Relaxed crystal structures

Ga3Al2N5 (P-6m2), relaxed in r2SCAN:
{"group": "P-6m2", "cell": {"a": 3.274, "c": 12.939}, "sites": [["Ga", "1a", 0, 0, 0], ["Ga", "2g", 0, 0, 0.342], ["Al", "2h", "1/3", "2/3", 0.1742], ["N", "1c", "1/3", "2/3", 0], ["N", "2g", 0, 0, 0.173], ["N", "2h", "1/3", "2/3", 0.3437]]}

Ga3Al2N5 (P63mc), relaxed in r2SCAN:
{"group": "P6_3mc", "cell": {"a": 3.152, "c": 25.54}, "sites": [["Ga", "2b", "1/3", "2/3", 0], ["Ga", "2b", "1/3", "2/3", 0.2038], ["Al", "2b", "1/3", "2/3", 0.4002], ["Ga", "2b", "1/3", "2/3", 0.6018], ["Al", "2b", "1/3", "2/3", 0.8032], ["N", "2b", "1/3", "2/3", 0.0766], ["N", "2b", "1/3", "2/3", 0.2807], ["N", "2b", "1/3", "2/3", 0.4743], ["N", "2b", "1/3", "2/3", 0.6785], ["N", "2b", "1/3", "2/3", 0.8773]]}

Ga3Al2N5 (P21), relaxed in r2SCAN:
{"group": "P2_1", "cell": {"a": 5.457, "b": 5.111, "c": 8.333, "beta": 109.1}, "sites": [["Ga", "2a", 0.3331, 0.0004, 0.0016], ["Al", "2a", 0.9332, -0.0004, 0.2012], ["Al", "2a", 0.5323, -0.0008, 0.4001], ["Ga", "2a", 0.1344, 0, 0.5985], ["Ga", "2a", 0.7339, 0.0003, 0.7984], ["N", "2a", 0.3269, 0.3824, -0.0041], ["N", "2a", 0.9312, 0.3694, 0.2003], ["N", "2a", 0.5314, 0.3704, 0.4049], ["N", "2a", 0.1414, 0.3836, 0.6048], ["N", "2a", 0.736, 0.3835, 0.7944]]}

Ga3Al2N5 (Cmc21), relaxed in r2SCAN:
{"group": "Cmc2_1", "cell": {"a": 15.759, "b": 5.454, "c": 5.111}, "sites": [["Ga", "4a", 0, 0.332, 0], ["Al", "8b", 0.0993, 0.8348, -0.0001], ["Ga", "8b", 0.1995, 0.3319, 0.0002], ["N", "4a", 0, 0.3271, 0.3844], ["N", "8b", 0.0999, 0.8411, 0.3705], ["N", "8b", 0.1972, 0.3292, 0.3823]]}

Ga3Al2N5 (C2), relaxed in r2SCAN:
{"group": "C2", "cell": {"a": 9.943, "b": 4.447, "c": 7.031, "beta": 135.04}, "sites": [["Ga", "2a", 0, 0, 0], ["Ga", "4c", 0.4017, 0.0003, 0.2023], ["Al", "4c", 0.8006, 0.0007, 0.4017], ["N", "4c", 0.2028, 0.2573, 0.1073], ["N", "4c", 0.6076, 0.2505, 0.3093], ["N", "2b", 0, 0.2364, 0.5]]}

Ga3Al2N5 (P3m1), relaxed in r2SCAN:
{"group": "P3m1", "cell": {"a": 3.153, "c": 102.081}, "sites": [["Ga", "1b", "1/3", "2/3", 0], ["Ga", "1c", "2/3", "1/3", 0.0255], ["Ga", "1b", "1/3", "2/3", 0.051], ["Ga", "1c", "2/3", "1/3", 0.0765], ["Ga", "1b", "1/3", "2/3", 0.102], ["Ga", "1c", "2/3", "1/3", 0.1275], ["Ga", "1b", "1/3", "2/3", 0.1529], ["Ga", "1c", "2/3", "1/3", 0.1784], ["Ga", "1b", "1/3", "2/3", 0.2039], ["Ga", "1c", "2/3", "1/3", 0.2294], ["Ga", "1b", "1/3", "2/3", 0.2549], ["Ga", "1c", "2/3", "1/3", 0.2804], ["Ga", "1b", "1/3", "2/3", 0.3059], ["Ga", "1c", "2/3", "1/3", 0.3314], ["Ga", "1b", "1/3", "2/3", 0.3569], ["Ga", "1c", "2/3", "1/3", 0.3824], ["Ga", "1b", "1/3", "2/3", 0.4079], ["Ga", "1c", "2/3", "1/3", 0.4334], ["Ga", "1b", "1/3", "2/3", 0.4588], ["Ga", "1c", "2/3", "1/3", 0.4843], ["Ga", "1b", "1/3", "2/3", 0.5098], ["Ga", "1c", "2/3", "1/3", 0.5353], ["Ga", "1b", "1/3", "2/3", 0.5608], ["Ga", "1c", "2/3", "1/3", 0.5863], ["Al", "1b", "1/3", "2/3", 0.6112], ["Al", "1c", "2/3", "1/3", 0.6354], ["Al", "1b", "1/3", "2/3", 0.6597], ["Al", "1c", "2/3", "1/3", 0.6839], ["Al", "1b", "1/3", "2/3", 0.7082], ["Al", "1c", "2/3", "1/3", 0.7324], ["Al", "1b", "1/3", "2/3", 0.7567], ["Al", "1c", "2/3", "1/3", 0.7809], ["Al", "1b", "1/3", "2/3", 0.8052], ["Al", "1c", "2/3", "1/3", 0.8295], ["Al", "1b", "1/3", "2/3", 0.8537], ["Al", "1c", "2/3", "1/3", 0.878], ["Al", "1b", "1/3", "2/3", 0.9022], ["Al", "1c", "2/3", "1/3", 0.9265], ["Al", "1b", "1/3", "2/3", 0.9508], ["Al", "1c", "2/3", "1/3", 0.975], ["N", "1b", "1/3", "2/3", 0.0192], ["N", "1c", "2/3", "1/3", 0.0447], ["N", "1b", "1/3", "2/3", 0.0702], ["N", "1c", "2/3", "1/3", 0.0956], ["N", "1b", "1/3", "2/3", 0.1211], ["N", "1c", "2/3", "1/3", 0.1466], ["N", "1b", "1/3", "2/3", 0.1721], ["N", "1c", "2/3", "1/3", 0.1976], ["N", "1b", "1/3", "2/3", 0.2231], ["N", "1c", "2/3", "1/3", 0.2486], ["N", "1b", "1/3", "2/3", 0.2741], ["N", "1c", "2/3", "1/3", 0.2996], ["N", "1b", "1/3", "2/3", 0.3251], ["N", "1c", "2/3", "1/3", 0.3506], ["N", "1b", "1/3", "2/3", 0.3761], ["N", "1c", "2/3", "1/3", 0.4015], ["N", "1b", "1/3", "2/3", 0.427], ["N", "1c", "2/3", "1/3", 0.4525], ["N", "1b", "1/3", "2/3", 0.478], ["N", "1c", "2/3", "1/3", 0.5035], ["N", "1b", "1/3", "2/3", 0.529], ["N", "1c", "2/3", "1/3", 0.5545], ["N", "1b", "1/3", "2/3", 0.58], ["N", "1c", "2/3", "1/3", 0.6056], ["N", "1b", "1/3", "2/3", 0.6297], ["N", "1c", "2/3", "1/3", 0.654], ["N", "1b", "1/3", "2/3", 0.6782], ["N", "1c", "2/3", "1/3", 0.7025], ["N", "1b", "1/3", "2/3", 0.7267], ["N", "1c", "2/3", "1/3", 0.751], ["N", "1b", "1/3", "2/3", 0.7752], ["N", "1c", "2/3", "1/3", 0.7995], ["N", "1b", "1/3", "2/3", 0.8237], ["N", "1c", "2/3", "1/3", 0.848], ["N", "1b", "1/3", "2/3", 0.8723], ["N", "1c", "2/3", "1/3", 0.8965], ["N", "1b", "1/3", "2/3", 0.9208], ["N", "1c", "2/3", "1/3", 0.9451], ["N", "1b", "1/3", "2/3", 0.9693], ["N", "1c", "2/3", "1/3", 0.9936]]}

Ga3Al2N5 (Cmc21), relaxed in r2SCAN:
{"group": "Cmc2_1", "cell": {"a": 3.152, "b": 27.27, "c": 5.111}, "sites": [["Al", "4a", 0, 0.9671, -0.0006], ["Ga", "4a", 0, 0.5661, 0.0001], ["Al", "4a", 0, 0.1662, 0], ["Ga", "4a", 0, 0.7666, 0.0006], ["Ga", "4a", 0, 0.3671, 0.0011], ["N", "4a", 0, 0.968, 0.3706], ["N", "4a", 0, 0.5648, 0.3844], ["N", "4a", 0, 0.1664, 0.37], ["N", "4a", 0, 0.7685, 0.3817], ["N", "4a", 0, 0.3657, 0.3844]]}
